Relaxed point defects in TiBe2O4 (R-3)

Each is one defect in a periodic cell, named by the atoms that it adds and removes. Nearby atoms may have rearranged, and its site needn't be the most stable one. Unless it was free, the lattice is the bulk crystal's, which may come from another functional.

Ti in place of one O atom (Be24O47Ti13, charge +2, atomic moments summing to 1.7 μB), loosely relaxed in r2SCAN:
84
Lattice="0 -7.4146 -5.7595 6.4212 -3.7073 5.7595 -6.4212 -3.7073 5.7595" pbc="T T T"
O -1.766 -8.704 -3.6
Be 2.644 -7.596 -2.303
Be -1.413 -9.468 -2.18
Be -1.165 -5.097 -2.173
O 0.261 -9.504 -1.983
O -2.123 -6.397 -2.031
O 1.749 -6.293 -2.013
O -1.707 -8.554 -0.795
Ti 0.389 -7.531 -0.756
O -0.189 -5.271 -0.837
Be 1.139 -9.896 -0.699
Be -2.622 -7.175 -0.69
Be 1.469 -5.27 -0.683
O 4.072 -9.817 0.527
O -4.32 -9.831 0.59
O 1.658 -6.266 0.631
O 0.104 -2.479 0.578
Be -3.75 -11.415 0.705
O -2.102 -11.217 0.72
O 0.377 -9.443 0.68
Be 5.322 -8.639 0.699
Ti 2.688 -7.927 0.725
O 4.404 -7.313 0.687
O -2.245 -3.583 0.744
Be -1.549 -2.093 0.742
Ti -1.532 -9.509 0.793
O -2.147 -6.491 0.753
Ti -1.109 -4.984 0.763
O -4.262 -12.059 2.12
O 2.005 -11.2 2.119
Ti 3.766 -10.793 2.127
Ti -4.942 -9.026 2.135
O 6.076 -8.912 2.13
Be 1.531 -5.372 2.089
O 2.24 -3.857 2.086
Ti 1.11 -2.449 2.122
Be 1.116 -9.829 2.194
O -4.306 -7.333 2.179
Be -2.682 -7.108 2.168
O -2.101 -8.698 2.333
O -0.084 -4.915 2.304
O 2.254 -8.679 2.379
O 0.076 -9.869 3.442
O 2.047 -6.185 3.409
O -2.187 -6.2 3.452
Ti -1.077 -12.471 3.614
O -2.257 -11.06 3.627
Be -1.54 -9.568 3.643
Be 2.689 -7.708 3.619
O 4.32 -7.515 3.64
O -6.088 -5.952 3.611
Ti 4.934 -5.796 3.627
Be -1.096 -4.944 3.62
Ti -3.776 -3.957 3.614
O -1.98 -3.551 3.631
O 4.282 -2.839 3.578
Be 1.549 -12.681 5.021
O 2.241 -11.194 5.037
Ti 1.079 -9.779 5.021
O -1.773 -8.773 5.033
O -4.383 -7.522 5.022
Ti -2.587 -7.135 5.011
Be -5.301 -6.139 5.015
Ti 1.504 -5.375 4.985
O -0.309 -5.163 5.031
O 2.127 -3.635 4.981
Be 3.753 -3.434 4.996
O 2.123 -8.275 5.053
O -0.087 -12.42 5.177
O -4.215 -4.879 5.169
O 4.38 -4.947 5.193
Be -1.418 -9.536 6.475
Be 2.563 -7.583 6.485
Be -1.128 -5.127 6.476
O 0.206 -9.73 6.601
O -2.115 -6.402 6.595
O 1.895 -6.112 6.589
O -1.893 -8.729 7.802
O 2.14 -8.427 7.807
O -0.189 -5.107 7.798
Be 1.147 -9.713 7.93
Be -2.563 -7.267 7.902
Be 1.421 -5.302 7.918
O 1.81 -6.035 9.363

Ti in place of one O atom (Be24O47Ti13, charge +4, atomic moments summing to 1.6 μB), loosely relaxed in r2SCAN:
84
Lattice="0 -7.4146 -5.7595 6.4212 -3.7073 5.7595 -6.4212 -3.7073 5.7595" pbc="T T T"
O -1.774 -8.691 -3.607
Be -1.46 -9.465 -2.201
Be -1.163 -5.094 -2.176
O 1.724 -6.371 -2.061
O 0.258 -9.462 -1.96
O -2.114 -6.408 -2.046
Ti 0.229 -7.527 -0.872
O -1.724 -8.538 -0.809
O -0.181 -5.359 -0.836
Be 0.816 -10.195 -0.668
Be -2.654 -7.153 -0.69
Be 1.482 -5.327 -0.719
O 3.996 -9.737 0.482
O 1.63 -6.447 0.548
O -4.235 -9.8 0.589
O 0.114 -2.479 0.591
Be -3.741 -11.444 0.661
O 0.315 -9.438 0.653
Be 5.358 -8.653 0.711
O -2.231 -3.585 0.749
Be -1.555 -2.087 0.742
O -2.094 -11.215 0.75
Ti -1.634 -9.492 0.809
Ti 2.796 -7.942 0.761
O 4.43 -7.288 0.814
O -2.129 -6.509 0.762
Ti -1.109 -4.984 0.767
O 2.244 -3.872 2.049
O -4.237 -12.083 2.079
O 2.005 -11.166 2.115
Ti 3.761 -10.785 2.102
Ti -4.933 -9 2.108
O 6.081 -8.949 2.128
Be 1.527 -5.362 2.129
Ti 1.117 -2.464 2.117
Be 1.079 -9.814 2.178
O -4.305 -7.324 2.194
Be -2.673 -7.092 2.192
O -0.063 -4.922 2.293
O -2.151 -8.724 2.378
O 2.28 -8.635 2.358
Be -3.687 -11.195 3.229
O 0.076 -9.838 3.439
O 2.079 -6.173 3.4
O -2.138 -6.215 3.476
O 1.826 -13.432 3.61
Ti -1.056 -12.503 3.63
Be 2.723 -7.68 3.645
O -6.088 -5.953 3.622
Ti 4.943 -5.781 3.65
Be -1.079 -4.938 3.629
Ti -3.776 -3.952 3.607
O -1.971 -3.55 3.631
O 4.255 -2.83 3.57
O -2.264 -11.087 3.727
Be -1.528 -9.569 3.686
O 4.346 -7.511 3.669
Be 1.568 -12.658 5.011
O 2.223 -11.165 5.037
Ti 1.079 -9.739 5.023
O -4.393 -7.575 5.014
Ti -2.598 -7.146 5.016
Be -5.291 -6.164 5.009
Ti 1.564 -5.393 5.004
O -0.24 -5.034 5.045
O 2.083 -3.604 4.976
Be 3.707 -3.421 4.97
O -1.766 -8.783 5.067
O 2.133 -8.244 5.051
O -0.08 -12.44 5.201
O -4.197 -4.903 5.153
O 4.334 -4.929 5.21
Be -1.373 -9.47 6.511
Be 2.574 -7.581 6.498
Be -1.096 -5.119 6.484
O 0.219 -9.721 6.609
O -2.083 -6.395 6.576
O 1.916 -6.104 6.617
O -1.871 -8.704 7.827
O 2.157 -8.432 7.809
O -0.179 -5.094 7.818
Be 1.146 -9.699 7.942
Be -2.547 -7.255 7.888
Be 1.431 -5.29 7.936

Ti in place of one O atom (Be24O47Ti13, charge +6), loosely relaxed in r2SCAN:
84
Lattice="0 -7.4146 -5.7595 6.4212 -3.7073 5.7595 -6.4212 -3.7073 5.7595" pbc="T T T"
O -0.212 -5.312 -3.65
O 2.186 -8.372 -3.521
Be -1.158 -5.15 -2.287
Be -1.416 -9.532 -2.193
Be 2.519 -7.613 -2.053
O -2.147 -6.415 -2.069
O 1.867 -6.14 -2.069
Be 1.246 -5.157 -1.103
O -1.875 -8.774 -0.865
O -0.242 -5 -0.928
Be 1.04 -9.833 -0.67
O 1.952 -8.466 -0.711
Be -2.511 -7.307 -0.746
O -4.305 -9.985 0.514
O 4.14 -9.719 0.613
O -2.214 -3.626 0.612
O 0.171 -2.389 0.586
O 0.236 -9.84 0.742
Be 5.652 -9.198 0.704
O -2.053 -6.626 0.669
Ti -1.122 -5.059 0.684
Ti 3.164 -4.816 0.714
Be -1.51 -2.137 0.706
Be -3.688 -11.477 0.796
O -2.12 -11.266 0.846
Ti -1.552 -9.537 0.753
Ti 2.833 -8.131 0.757
O 2.166 -6.266 0.943
Ti -4.768 -9.076 2.05
Be -2.622 -7.207 2.068
O -1.759 -1.366 2.114
O 2.009 -11.264 2.191
Ti 3.772 -10.912 2.16
Be 0.964 -10.012 2.154
O -4.249 -7.344 2.194
O -0.005 -4.919 2.204
O 2.381 -3.902 2.151
Ti 1.102 -2.427 2.172
O 2.061 -8.679 2.259
Be 1.423 -5.517 2.333
O -2.139 -8.769 2.37
O -2.062 -6.151 3.215
O 4.258 -7.524 3.262
O -0.02 -10.053 3.522
Be -1.014 -4.867 3.488
Ti -3.777 -3.974 3.541
O -2.014 -3.617 3.511
Be 2.629 -7.736 3.601
O 1.98 -6.227 3.579
O -6.041 -5.993 3.627
Ti 4.988 -5.875 3.62
Ti -1.023 -12.238 3.692
Be -1.623 -9.521 3.725
O 0.195 -2.393 3.703
O -2.343 -10.981 4.107
Ti -2.562 -6.54 4.865
Be 1.64 -12.781 4.99
Ti 1.178 -9.918 4.974
O 2.176 -8.396 4.991
O -0.475 -5.259 5.014
O 2.127 -3.645 5.035
Be 3.726 -3.43 4.977
O 2.301 -11.303 5.06
O -4.255 -7.589 5.137
Be -5.315 -6.116 5.057
Ti 1.407 -5.331 5.083
O -3.971 -5.1 5.124
O 4.435 -4.96 5.113
O -0.006 -12.484 5.207
O -1.762 -8.505 5.181
Be 2.595 -7.631 6.41
Be -0.821 -8.736 6.472
O 0.273 -9.739 6.578
O 1.859 -6.177 6.589
Be -1.106 -5.055 6.554
O -2.13 -6.408 6.66
O -1.729 -8.566 7.77
O 2.172 -8.46 7.75
O -0.199 -5.114 7.849
Be 1.234 -9.769 7.912
Be 1.403 -5.364 7.938
Be -2.405 -6.976 8.121
O 1.796 -6.097 9.335
O -2.099 -6.357 9.474

Ti in place of one O atom (Be24O47Ti13, charge -2), loosely relaxed in r2SCAN:
84
Lattice="0 -7.4146 -5.7595 6.4212 -3.7073 5.7595 -6.4212 -3.7073 5.7595" pbc="T T T"
O -1.82 -8.814 -3.559
O -0.334 -5.348 -3.584
Be -1.418 -9.557 -2.156
Be 2.611 -7.56 -2.176
Be -1.14 -5.167 -2.15
O 0.193 -9.706 -2.023
O -2.133 -6.424 -1.964
O 1.918 -6.095 -2.045
O 2.217 -8.47 -0.905
O -1.903 -8.75 -0.831
O -0.177 -5.136 -0.832
Be 1.189 -9.71 -0.712
Be -2.611 -7.29 -0.696
Be 1.475 -5.311 -0.684
O 4.184 -10.132 0.616
O -4.283 -9.879 0.581
O 0.063 -2.402 0.581
Be -3.71 -11.414 0.726
O -2.082 -11.265 0.678
O 0.335 -9.595 0.714
Ti -1.49 -9.549 0.736
Be 5.348 -9.043 0.739
Ti 2.909 -7.73 0.655
O -2.199 -6.525 0.69
O 1.9 -6.056 0.683
Ti -1.087 -5.075 0.732
O -2.232 -3.664 0.762
Be -1.585 -2.167 0.783
O -4.286 -11.966 2.144
Ti -4.909 -9.044 2.123
O -4.393 -7.287 2.127
Be -2.773 -7.079 2.101
Be 1.59 -5.31 2.062
O 2.153 -3.755 2.109
Ti 1.06 -2.327 2.144
Ti 3.723 -10.88 2.229
Be 1.108 -9.736 2.158
O -2.148 -8.605 2.21
O 1.946 -11.168 2.251
O 2.325 -8.615 2.316
O -0.091 -5.067 2.281
O 0.04 -9.666 3.404
Be -1.564 -9.356 3.444
O -2.308 -6.164 3.363
O 2.167 -6.076 3.366
O -2.224 -10.933 3.502
Ti -1.184 -12.617 3.587
Be 2.67 -7.639 3.566
O 4.334 -7.546 3.575
Be -1.11 -5.042 3.574
Ti -3.771 -4.044 3.593
O -1.987 -3.653 3.609
Ti 4.872 -5.819 3.66
O 4.126 -2.974 3.69
Be 1.563 -12.754 5.038
O 2.229 -11.274 5.044
Ti 1.198 -9.74 4.993
O -1.802 -8.685 5.024
O 2.02 -7.973 5.022
O -4.441 -7.477 5.006
Ti -2.669 -7.002 5.032
Be -5.344 -6.141 5.035
Ti 1.489 -5.471 5.012
O -0.369 -5.383 5.003
O 2.014 -3.711 5.082
Be 3.634 -3.557 5.073
Ti -1.097 -10.743 5.186
O 4.272 -5.082 5.241
O -4.183 -4.93 5.2
O -0.061 -12.604 5.257
Be 2.559 -7.517 6.478
Be -1.12 -5.171 6.503
O 0.106 -9.646 6.636
Be -1.376 -9.086 6.573
O -2.155 -6.4 6.704
O 1.967 -6.044 6.686
O 2.082 -8.418 7.752
O -0.17 -5.118 7.773
Be 1.075 -9.688 7.915
O -1.974 -8.654 7.879
Be -2.686 -7.224 7.995
Be 1.389 -5.277 7.964
O 0.294 -9.579 9.387
O 1.817 -6.108 9.377

Ti in place of one O atom (Be24O47Ti13, charge +3, atomic moments summing to 1 μB), loosely relaxed in r2SCAN:
84
Lattice="0 -7.4146 -5.7595 6.4212 -3.7073 5.7595 -6.4212 -3.7073 5.7595" pbc="T T T"
O -1.772 -8.693 -3.604
Be -1.448 -9.467 -2.191
Be -1.16 -5.091 -2.18
O 0.262 -9.456 -1.958
O -2.096 -6.411 -2.034
O 1.744 -6.327 -2.031
Ti 0.278 -7.515 -0.859
O -1.735 -8.556 -0.803
O -0.179 -5.311 -0.835
Be 0.968 -10.031 -0.657
Be -2.639 -7.166 -0.691
Be 1.479 -5.293 -0.696
O 4.035 -9.783 0.506
O -4.262 -9.812 0.589
O 1.643 -6.338 0.607
O 0.115 -2.472 0.592
Be -3.741 -11.432 0.681
O -2.098 -11.227 0.733
O 0.322 -9.461 0.686
Be 5.346 -8.657 0.699
O 4.445 -7.309 0.717
O -2.234 -3.581 0.749
Be -1.55 -2.084 0.743
Ti -1.593 -9.508 0.801
Ti 2.749 -7.891 0.768
O -2.129 -6.502 0.755
Ti -1.106 -4.981 0.768
O -4.252 -12.064 2.101
O 2.001 -11.186 2.119
Ti 3.757 -10.774 2.113
Ti -4.93 -9.005 2.122
O 6.092 -8.936 2.127
Be 1.519 -5.374 2.106
O 2.23 -3.865 2.073
Ti 1.116 -2.453 2.128
Be 1.1 -9.816 2.189
O -4.304 -7.321 2.181
Be -2.675 -7.1 2.177
O -0.077 -4.92 2.303
O -2.131 -8.713 2.354
O 2.267 -8.665 2.372
Be -3.722 -11.232 3.331
O 0.08 -9.844 3.444
O 2.061 -6.182 3.4
O -2.174 -6.203 3.458
O 1.833 -13.441 3.605
Ti -1.069 -12.495 3.621
Be 2.705 -7.699 3.628
O 4.333 -7.514 3.645
O -6.088 -5.951 3.617
Ti 4.934 -5.792 3.634
Be -1.089 -4.951 3.629
Ti -3.768 -3.959 3.611
O -1.966 -3.555 3.634
O 4.253 -2.834 3.575
O -2.246 -11.067 3.657
Be -1.527 -9.566 3.663
Be 1.565 -12.671 5.013
O 2.232 -11.178 5.037
Ti 1.082 -9.75 5.02
O -1.769 -8.777 5.048
O -4.386 -7.546 5.019
Ti -2.589 -7.14 5.012
Be -5.296 -6.149 5.013
Ti 1.523 -5.394 4.989
O -0.289 -5.143 5.041
O 2.089 -3.624 4.984
Be 3.721 -3.428 4.986
O 2.138 -8.255 5.054
O -0.078 -12.456 5.183
O -4.207 -4.891 5.163
O 4.363 -4.934 5.202
Be -1.391 -9.51 6.49
Be 2.571 -7.578 6.492
Be -1.118 -5.138 6.484
O 0.218 -9.709 6.603
O -2.113 -6.405 6.592
O 1.907 -6.107 6.602
O -1.893 -8.724 7.81
O 2.155 -8.428 7.808
O -0.185 -5.116 7.808
Be 1.146 -9.7 7.935
Be -2.565 -7.268 7.897
Be 1.428 -5.299 7.928

Ti in place of one O atom (Be24O47Ti13, charge +1, atomic moments summing to 0.9 μB), loosely relaxed in r2SCAN:
84
Lattice="0 -7.4146 -5.7595 6.4212 -3.7073 5.7595 -6.4212 -3.7073 5.7595" pbc="T T T"
O -1.77 -8.702 -3.602
Be 2.616 -7.619 -2.272
Be -1.394 -9.446 -2.156
Be -1.164 -5.096 -2.176
O 0.286 -9.554 -2.008
O -2.124 -6.387 -2.035
O 1.737 -6.29 -2.002
O -1.632 -8.527 -0.829
Ti 0.368 -7.517 -0.751
O -0.2 -5.257 -0.832
Be 1.202 -9.848 -0.719
Be -2.582 -7.223 -0.692
Be 1.46 -5.273 -0.674
O 4.105 -9.85 0.531
O -4.353 -9.832 0.595
O 0.542 -9.276 0.643
O 1.628 -6.258 0.642
O 0.095 -2.488 0.57
Be -3.735 -11.412 0.703
O -2.14 -11.238 0.692
Be 5.314 -8.631 0.704
Ti 2.642 -7.982 0.693
O 4.376 -7.331 0.688
Be -1.554 -2.101 0.749
O -2.132 -6.504 0.764
Ti -1.112 -4.986 0.77
O -2.258 -3.592 0.754
Ti -1.498 -9.497 0.864
O -4.269 -12.067 2.119
O 1.991 -11.203 2.101
Ti 3.757 -10.788 2.134
Ti -4.917 -9.02 2.141
O 6.09 -8.893 2.135
Be 1.532 -5.387 2.086
O 2.252 -3.875 2.083
Ti 1.12 -2.461 2.107
Be 1.131 -9.801 2.168
O -4.314 -7.317 2.166
Be -2.682 -7.127 2.183
O -0.087 -4.913 2.309
O -2.141 -8.663 2.427
O 2.298 -8.709 2.418
O 0.067 -9.855 3.422
O 2.043 -6.193 3.42
O -2.207 -6.17 3.464
Ti -1.093 -12.462 3.608
O -2.271 -11.064 3.618
Be 2.696 -7.718 3.623
O -6.092 -5.964 3.6
Ti 4.937 -5.799 3.635
Be -1.105 -4.923 3.623
Ti -3.775 -3.961 3.616
O -1.99 -3.535 3.628
O 4.298 -2.856 3.575
Be -1.567 -9.554 3.651
O 4.325 -7.512 3.662
Be 1.546 -12.686 5.023
O 2.257 -11.206 5.021
Ti 1.082 -9.799 4.995
O -4.384 -7.523 5.017
Ti -2.588 -7.147 5.003
Be -5.305 -6.139 5.009
Ti 1.497 -5.363 4.984
O -0.313 -5.149 5.028
O 2.144 -3.638 4.979
Be 3.768 -3.444 5
O -1.772 -8.78 5.055
O 2.115 -8.288 5.058
O -0.09 -12.397 5.168
O 4.384 -4.957 5.195
O -4.241 -4.873 5.162
Be -1.431 -9.569 6.471
Be 2.551 -7.584 6.483
Be -1.169 -5.091 6.468
O 0.204 -9.751 6.578
O -2.112 -6.422 6.585
O 1.882 -6.112 6.584
O -1.883 -8.744 7.801
O 2.116 -8.416 7.807
O -0.207 -5.104 7.794
Be 1.141 -9.716 7.913
Be -2.557 -7.283 7.895
Be 1.404 -5.3 7.912
O 1.793 -6.041 9.358

Ti in place of one O atom (Be24O47Ti13, charge +5, atomic moments summing to 0.9 μB), loosely relaxed in r2SCAN:
84
Lattice="0 -7.4146 -5.7595 6.4212 -3.7073 5.7595 -6.4212 -3.7073 5.7595" pbc="T T T"
O -1.81 -8.749 -3.623
Be -1.512 -9.522 -2.2
Be -1.117 -5.078 -2.2
O -1.983 -6.486 -1.989
O 0.155 -9.462 -1.944
Be 1.529 -5.392 -0.945
O -0.111 -5.324 -0.865
O -1.898 -8.636 -0.813
Be 0.591 -10.421 -0.652
Ti -0.232 -7.498 -0.683
Be -2.707 -7.143 -0.674
O 1.556 -7 -0.046
O -4.115 -9.783 0.516
O 4.099 -9.794 0.526
O 0.036 -2.574 0.579
Be -3.775 -11.481 0.65
O 0.145 -9.568 0.682
Be 5.39 -8.636 0.743
Ti 2.822 -8.171 0.656
O -1.838 -6.564 0.693
O -2.279 -3.64 0.744
Be -1.625 -2.131 0.73
O -2.154 -11.33 0.815
Ti -1.78 -9.586 0.824
O 4.343 -7.319 0.817
Ti -0.99 -4.858 0.755
Ti -4.912 -8.839 1.932
O -4.35 -12.008 2.079
O 2.041 -11.153 2.116
Ti 3.805 -10.825 2.136
O 6.092 -8.868 2.139
Be 0.996 -9.841 2.153
O -4.164 -7.214 2.158
Be -2.511 -7.1 2.217
O 2.283 -3.699 2.158
Ti 1.029 -2.37 2.154
O 2.217 -8.607 2.315
O -0.001 -4.829 2.323
O -2.081 -8.721 2.386
Be 1.56 -5.043 2.452
Be -3.708 -11.074 3.156
O -4.495 -9.777 3.425
O 0.048 -9.924 3.453
O -1.99 -6.239 3.52
O 2.101 -6.082 3.468
O 1.825 -13.414 3.61
Be 2.668 -7.667 3.623
O -6.115 -6.02 3.63
Ti 4.912 -5.819 3.643
Ti -3.823 -3.959 3.633
O -2.016 -3.597 3.638
Ti -1.015 -12.451 3.654
O -2.309 -11.12 3.745
Be -1.547 -9.599 3.691
O 4.307 -7.543 3.669
Be -1.028 -4.899 3.681
Be 1.605 -12.639 4.983
Ti 1.009 -9.723 5.038
O 2.08 -8.239 5.04
Ti -2.556 -7.186 5.026
Be -5.298 -6.248 5.021
O 2.121 -3.404 5.016
Be 3.748 -3.372 4.966
O 2.205 -11.115 5.063
O -1.731 -8.823 5.08
O -4.355 -7.631 5.086
Ti 1.807 -5.238 5.101
O -0.068 -4.703 5.077
O -0.04 -12.41 5.24
O -4.236 -4.953 5.156
O 4.151 -4.99 5.205
Be -1.409 -9.509 6.527
Be 2.516 -7.606 6.497
Be -1.033 -5.087 6.496
O -1.959 -6.433 6.552
O 0.185 -9.776 6.651
O 1.916 -6.104 6.653
O -1.921 -8.731 7.834
O 2.101 -8.401 7.826
O -0.15 -5.058 7.835
Be -2.474 -7.21 7.907
Be 1.153 -9.697 7.956
Be 1.439 -5.281 7.961
O -2.037 -6.551 9.358

Ti in place of one O atom (Be24O47Ti13, charge -1, atomic moments summing to 0.8 μB), loosely relaxed in r2SCAN:
84
Lattice="0 -7.4146 -5.7595 6.4212 -3.7073 5.7595 -6.4212 -3.7073 5.7595" pbc="T T T"
O -0.335 -5.365 -3.579
Be -1.413 -9.576 -2.153
Be 2.581 -7.569 -2.144
Be -1.157 -5.178 -2.145
O 0.194 -9.726 -2.026
O -2.168 -6.433 -1.978
O 1.897 -6.107 -2.037
O 2.179 -8.485 -0.864
O -1.912 -8.771 -0.836
O -0.207 -5.164 -0.827
Be 1.163 -9.749 -0.711
Be -2.624 -7.322 -0.702
Be 1.456 -5.273 -0.696
O 4.176 -10.126 0.614
O -4.345 -9.903 0.587
O 0.064 -2.376 0.582
Be -3.723 -11.426 0.737
O -2.095 -11.267 0.715
Ti -1.495 -9.556 0.733
O 0.329 -9.638 0.724
Ti 2.715 -7.721 0.717
O -2.202 -6.567 0.671
O 1.891 -6.039 0.687
Ti -1.104 -5.105 0.737
O -2.217 -3.675 0.743
Be 5.36 -9.101 0.77
Be -1.568 -2.179 0.755
Ti -4.905 -9.048 2.139
O -4.4 -7.297 2.106
Be -2.767 -7.098 2.089
Be 1.59 -5.271 2.078
O 2.179 -3.746 2.119
Ti 1.061 -2.336 2.137
O -4.276 -11.98 2.17
O 1.982 -11.19 2.249
Ti 3.751 -10.924 2.221
Be 1.083 -9.805 2.173
O -2.149 -8.642 2.233
O -1.809 -1.425 2.192
O 2.238 -8.611 2.344
O -0.071 -5.043 2.271
O -2.284 -6.153 3.29
O 0.035 -9.784 3.428
O 2.177 -6.065 3.367
Ti -1.153 -12.579 3.522
Be -1.54 -9.345 3.492
O 4.332 -7.555 3.535
O -2.253 -10.943 3.619
Be 2.676 -7.625 3.567
Ti 4.877 -5.826 3.63
Be -1.107 -5.042 3.551
Ti -3.772 -4.054 3.6
O -1.997 -3.655 3.604
O 4.175 -2.94 3.685
Be 1.533 -12.757 5.039
O 2.209 -11.296 5.048
Ti 1.259 -9.712 4.97
O -1.717 -8.659 5.034
O 2.04 -7.967 5.017
O -4.503 -7.477 5.007
Ti -2.711 -6.883 5.001
Be -5.361 -6.164 5.031
Ti 1.494 -5.46 5.008
O -0.352 -5.355 4.989
O 2.03 -3.716 5.066
Be 3.656 -3.556 5.055
O 4.29 -5.081 5.21
O -4.149 -4.965 5.201
O -0.129 -12.547 5.254
Ti -1.178 -10.724 5.309
Be -1.17 -8.712 6.521
Be 2.583 -7.516 6.48
Be -1.12 -5.176 6.484
O 0.121 -9.594 6.609
O -2.081 -6.428 6.738
O 1.981 -6.048 6.674
O -0.142 -5.096 7.747
O -1.938 -8.661 7.84
O 2.091 -8.415 7.751
Be 1.087 -9.685 7.906
Be -2.661 -7.222 7.991
Be 1.413 -5.292 7.959
O 0.289 -9.575 9.368
O 1.787 -6.126 9.387

Ti in place of one Be atom (Be23O48Ti13, charge +2), relaxed in r2SCAN:
84
Lattice="0 -7.4146 -5.7595 6.4212 -3.7073 5.7595 -6.4212 -3.7073 5.7595" pbc="T T T"
O 1.971 -8.469 -3.448
Be -1.168 -5.083 -2.163
Be -1.458 -9.537 -2.128
Be 2.544 -7.609 -2.077
O -2.116 -6.393 -2.035
O 1.881 -6.13 -2.046
O 0.131 -9.789 -1.924
O -0.194 -5.07 -0.852
O -1.93 -8.692 -0.842
O 2.133 -8.43 -0.805
Be 1.185 -9.721 -0.69
Be -2.586 -7.216 -0.723
Be 1.408 -5.32 -0.71
O 0.069 -2.507 0.54
O 4.257 -9.964 0.582
O -4.36 -9.892 0.608
O -1.867 -11.098 0.715
Be 5.303 -8.677 0.727
O 4.363 -7.325 0.712
O -2.052 -6.583 0.736
O 1.722 -6.055 0.732
Ti -1.065 -5.029 0.732
O -2.251 -3.672 0.714
Be -1.571 -2.163 0.701
Ti -3.628 -11.631 0.8
O 0.421 -9.547 0.762
Ti -1.363 -9.306 0.753
Ti 2.586 -7.687 0.784
Ti 3.857 -10.877 2.143
Be 1.589 -5.283 2.141
O 2.263 -3.795 2.14
O 2.066 -11.193 2.165
Be 1.151 -9.844 2.191
Ti -4.946 -8.976 2.175
O 6.089 -8.859 2.158
O -4.291 -7.294 2.16
Be -2.662 -7.13 2.156
Ti 0.861 -2.683 2.209
O -1.745 -1.414 2.157
O -2.069 -8.677 2.325
O -0.053 -4.774 2.324
O 2.201 -8.585 2.353
O 0.073 -9.912 3.449
O 2.103 -6.114 3.43
O -2.28 -11.074 3.528
O -2.171 -6.239 3.451
Ti -3.852 -3.944 3.483
O 1.785 -13.434 3.603
Ti -1.064 -12.442 3.621
Be -1.558 -9.584 3.597
Be 2.666 -7.681 3.616
O 4.285 -7.497 3.597
Ti 4.861 -5.779 3.566
Be -1.094 -4.962 3.634
O -2.079 -3.642 3.639
Be 1.537 -12.642 5.008
Ti 1.07 -9.786 5.008
O -1.779 -8.766 5.016
O 2.083 -8.255 5.017
O -4.371 -7.52 5
Ti -2.603 -7.143 5.004
Be -5.418 -6.272 4.958
Ti 1.559 -5.312 5.01
O -0.291 -5.234 5.027
O -4.312 -4.942 5.028
O 2.144 -3.599 5.03
Be 3.78 -3.431 5.035
O 2.237 -11.186 5.069
O -0.084 -12.387 5.192
O 4.338 -5.003 5.168
Be 2.557 -7.587 6.42
Be -1.435 -9.531 6.455
Be -1.009 -5.106 6.464
O 0.167 -9.754 6.573
O -2.32 -6.146 6.591
O 1.954 -6.089 6.6
O -1.892 -8.634 7.732
O 2.081 -8.44 7.715
O -0.161 -5.154 7.799
Be 1.099 -9.737 7.889
Be -2.58 -7.182 7.926
Be 1.448 -5.266 7.911
O 0.267 -9.69 9.317
O -2.1 -6.536 9.362

Ti in place of one Be atom (Be23O48Ti13, charge +1, atomic moments summing to 0.9 μB), loosely relaxed in r2SCAN:
84
Lattice="0 -7.4146 -5.7595 6.4212 -3.7073 5.7595 -6.4212 -3.7073 5.7595" pbc="T T T"
O 1.875 -8.446 -3.41
Be -1.147 -5.087 -2.178
Be -1.466 -9.579 -2.115
Be 2.505 -7.605 -2.09
O -2.109 -6.393 -2.044
O 1.887 -6.126 -2.033
O 0.118 -9.833 -1.895
O -1.94 -8.687 -0.861
O -0.195 -5.086 -0.854
O 2.147 -8.437 -0.808
Be 1.186 -9.721 -0.688
Be -2.59 -7.214 -0.73
Be 1.41 -5.318 -0.72
O 0.057 -2.527 0.531
O 4.266 -9.977 0.585
O -4.369 -9.825 0.573
O -1.756 -11.076 0.662
Ti -1.351 -9.298 0.734
Be 5.306 -8.677 0.729
O 4.346 -7.332 0.71
O -2.053 -6.588 0.73
O 1.725 -6.052 0.733
Ti -1.064 -5.032 0.73
O -2.261 -3.682 0.717
Be -1.565 -2.185 0.697
O 0.45 -9.486 0.77
Ti 2.567 -7.69 0.787
Ti -3.54 -11.637 0.87
Ti 3.874 -10.894 2.145
Ti -4.92 -8.997 2.145
O 6.099 -8.864 2.146
Be 1.582 -5.264 2.142
O 2.245 -3.78 2.142
O 2.073 -11.18 2.161
Be 1.156 -9.83 2.195
O -4.29 -7.294 2.152
Be -2.671 -7.137 2.152
Ti 0.861 -2.617 2.212
O -1.73 -1.434 2.159
O -2.077 -8.682 2.311
O -0.065 -4.822 2.32
O 2.208 -8.578 2.373
O 0.062 -9.904 3.441
O 2.129 -6.104 3.427
O -2.304 -11.086 3.459
O -2.156 -6.268 3.45
Ti -3.884 -3.94 3.539
O 1.78 -13.407 3.611
Ti -1.075 -12.444 3.604
Be -1.578 -9.583 3.578
Be 2.674 -7.677 3.628
O 4.291 -7.507 3.604
Ti 4.857 -5.786 3.564
Be -1.097 -4.977 3.628
O -2.087 -3.671 3.64
Be 1.536 -12.64 5.026
O 2.228 -11.154 5.049
Ti 1.055 -9.771 5.007
O -1.795 -8.773 5.01
O 2.068 -8.235 5.029
O -4.374 -7.522 5.003
Ti -2.613 -7.134 5.011
Be -5.395 -6.237 4.964
O -0.265 -5.272 5.015
Ti 1.581 -5.319 5.017
O -4.323 -4.953 5.018
O 2.148 -3.6 5.048
Be 3.782 -3.436 5.039
O -0.109 -12.358 5.176
O 4.332 -5.011 5.172
Be -1.449 -9.534 6.45
Be 2.548 -7.59 6.454
Be -0.979 -5.105 6.451
O 0.155 -9.751 6.574
O -2.296 -6.147 6.603
O 1.968 -6.081 6.616
O -1.909 -8.64 7.728
O 2.058 -8.428 7.746
O -0.146 -5.16 7.798
Be 1.104 -9.742 7.893
Be -2.6 -7.185 7.924
Be 1.46 -5.26 7.929
O 0.251 -9.703 9.314
O -2.1 -6.549 9.364
